Relaxed crystal structures

BaNd2NiO5 (Immm), relaxed in PBE:
{"group": "Immm", "cell": {"a": 3.853, "b": 5.97, "c": 11.778}, "sites": [["Ba", "2a", 0, 0, 0], ["Nd", "4j", 0.5, 0, 0.2986], ["Ni", "2c", 0.5, 0.5, 0], ["O", "2d", 0.5, 0, 0.5], ["O", "8l", 0, 0.2418, 0.3558]]}

BaNdMn2O6 (P4/mmm), relaxed in PBE:
{"group": "P4/mmm", "cell": {"a": 3.938, "c": 7.661}, "sites": [["Nd", "1a", 0, 0, 0], ["Ba", "1b", 0, 0, 0.5], ["Mn", "2h", 0.5, 0.5, 0.247], ["O", "1c", 0.5, 0.5, 0], ["O", "1d", 0.5, 0.5, 0.5], ["O", "4i", 0, 0.5, 0.2281]]}

BaNdCo2O6 (P4/mmm), relaxed in PBE:
{"group": "P4/mmm", "cell": {"a": 3.899, "c": 7.593}, "sites": [["Nd", "1a", 0, 0, 0], ["Ba", "1b", 0, 0, 0.5], ["Co", "2h", 0.5, 0.5, 0.2504], ["O", "1c", 0.5, 0.5, 0], ["O", "1d", 0.5, 0.5, 0.5], ["O", "4i", 0, 0.5, 0.2266]]}

BaNdTi2O6 (P4/mmm), relaxed in PBE:
{"group": "P4/mmm", "cell": {"a": 3.981, "c": 7.914}, "sites": [["Nd", "1a", 0, 0, 0], ["Ba", "1b", 0, 0, 0.5], ["Ti", "2h", 0.5, 0.5, 0.245], ["O", "1c", 0.5, 0.5, 0], ["O", "1d", 0.5, 0.5, 0.5], ["O", "4i", 0, 0.5, 0.2294]]}

BaNdV2O6 (P4/mmm), relaxed in PBE:
{"group": "P4/mmm", "cell": {"a": 3.939, "c": 7.751}, "sites": [["Nd", "1a", 0, 0, 0], ["Ba", "1b", 0, 0, 0.5], ["V", "2h", 0.5, 0.5, 0.2475], ["O", "1c", 0.5, 0.5, 0], ["O", "1d", 0.5, 0.5, 0.5], ["O", "4i", 0, 0.5, 0.2305]]}

Ba2NdMoO6 (I4/m), relaxed in PBE:
{"group": "I4/m", "cell": {"a": 6.052, "c": 8.651}, "sites": [["Ba", "4d", 0, 0.5, 0.25], ["Nd", "2a", 0, 0, 0], ["Mo", "2b", 0, 0, 0.5], ["O", "4e", 0, 0, 0.271], ["O", "8h", 0.2345, 0.3096, 0]]}

Ba2NdNbO6 (I4/m), no spin, relaxed in PBE:
{"group": "I4/m", "cell": {"a": 6.076, "c": 8.736}, "sites": [["Ba", "4d", 0, 0.5, 0.25], ["Nd", "2a", 0, 0, 0], ["Nb", "2b", 0, 0, 0.5], ["O", "4e", 0, 0, 0.2691], ["O", "8h", 0.2216, 0.3197, 0]]}

BaNdMo2O6 (P4/mmm), relaxed in PBE:
{"group": "P4/mmm", "cell": {"a": 4.048, "c": 8.049}, "sites": [["Nd", "1a", 0, 0, 0], ["Ba", "1b", 0, 0, 0.5], ["Mo", "2h", 0.5, 0.5, 0.2471], ["O", "1c", 0.5, 0.5, 0], ["O", "1d", 0.5, 0.5, 0.5], ["O", "4i", 0, 0.5, 0.2294]]}

BaNdMo2O6 (P4/mmm), no spin, relaxed in PBE:
{"group": "P4/mmm", "cell": {"a": 4.042, "c": 8.005}, "sites": [["Nd", "1a", 0, 0, 0], ["Ba", "1b", 0, 0, 0.5], ["Mo", "2h", 0.5, 0.5, 0.2474], ["O", "1c", 0.5, 0.5, 0], ["O", "1d", 0.5, 0.5, 0.5], ["O", "4i", 0, 0.5, 0.231]]}

BaNdCr2O6 (P4/mmm), relaxed in PBE:
{"group": "P4/mmm", "cell": {"a": 3.926, "c": 7.664}, "sites": [["Nd", "1a", 0, 0, 0], ["Ba", "1b", 0, 0, 0.5], ["Cr", "2h", 0.5, 0.5, 0.2462], ["O", "1c", 0.5, 0.5, 0], ["O", "1d", 0.5, 0.5, 0.5], ["O", "4i", 0, 0.5, 0.2289]]}

BaNdRu2O6 (P4/mmm), relaxed in PBE:
{"group": "P4/mmm", "cell": {"a": 4.018, "c": 7.894}, "sites": [["Nd", "1a", 0, 0, 0], ["Ba", "1b", 0, 0, 0.5], ["Ru", "2h", 0.5, 0.5, 0.2508], ["O", "1c", 0.5, 0.5, 0], ["O", "1d", 0.5, 0.5, 0.5], ["O", "4i", 0, 0.5, 0.2184]]}

BaNdB8 (Cmmm), relaxed in PBE:
{"group": "Cmmm", "cell": {"a": 10.234, "b": 10.631, "c": 4.256}, "sites": [["Ba", "4g", 0.3171, 0, 0], ["Nd", "4i", 0, 0.1813, 0], ["B", "8m", 0.25, 0.25, 0.2081], ["B", "4h", 0.0872, 0, 0.5], ["B", "4j", 0, 0.4094, 0.5], ["B", "8q", 0.1427, 0.3154, 0.5], ["B", "8q", 0.1817, 0.1469, 0.5]]}

BaNdCr2O6 (Fm-3m), relaxed in PBE:
{"group": "Fm-3m", "cell": {"a": 7.785}, "sites": [["Ba", "4a", 0, 0, 0], ["Nd", "4b", 0.5, 0.5, 0.5], ["Cr", "8c", 0.25, 0.25, 0.25], ["O", "24d", 0, 0.25, 0.25]]}

BaNdV2O6 (Fm-3m), relaxed in PBE:
{"group": "Fm-3m", "cell": {"a": 7.83}, "sites": [["Ba", "4a", 0, 0, 0], ["Nd", "4b", 0.5, 0.5, 0.5], ["V", "8c", 0.25, 0.25, 0.25], ["O", "24d", 0, 0.25, 0.25]]}

BaNdV2O6 (Fm-3m), no spin, relaxed in PBE:
{"group": "Fm-3m", "cell": {"a": 7.806}, "sites": [["Ba", "4a", 0, 0, 0], ["Nd", "4b", 0.5, 0.5, 0.5], ["V", "8c", 0.25, 0.25, 0.25], ["O", "24d", 0, 0.25, 0.25]]}

BaNdCr2O6 (P4/mmm), relaxed in PBE:
{"group": "P4/mmm", "cell": {"a": 5.571, "c": 3.803}, "sites": [["Ba", "1a", 0, 0, 0], ["Nd", "1c", 0.5, 0.5, 0], ["Cr", "2e", 0, 0.5, 0.5], ["O", "2f", 0, 0.5, 0], ["O", "4k", 0.2646, 0.2646, 0.5]]}
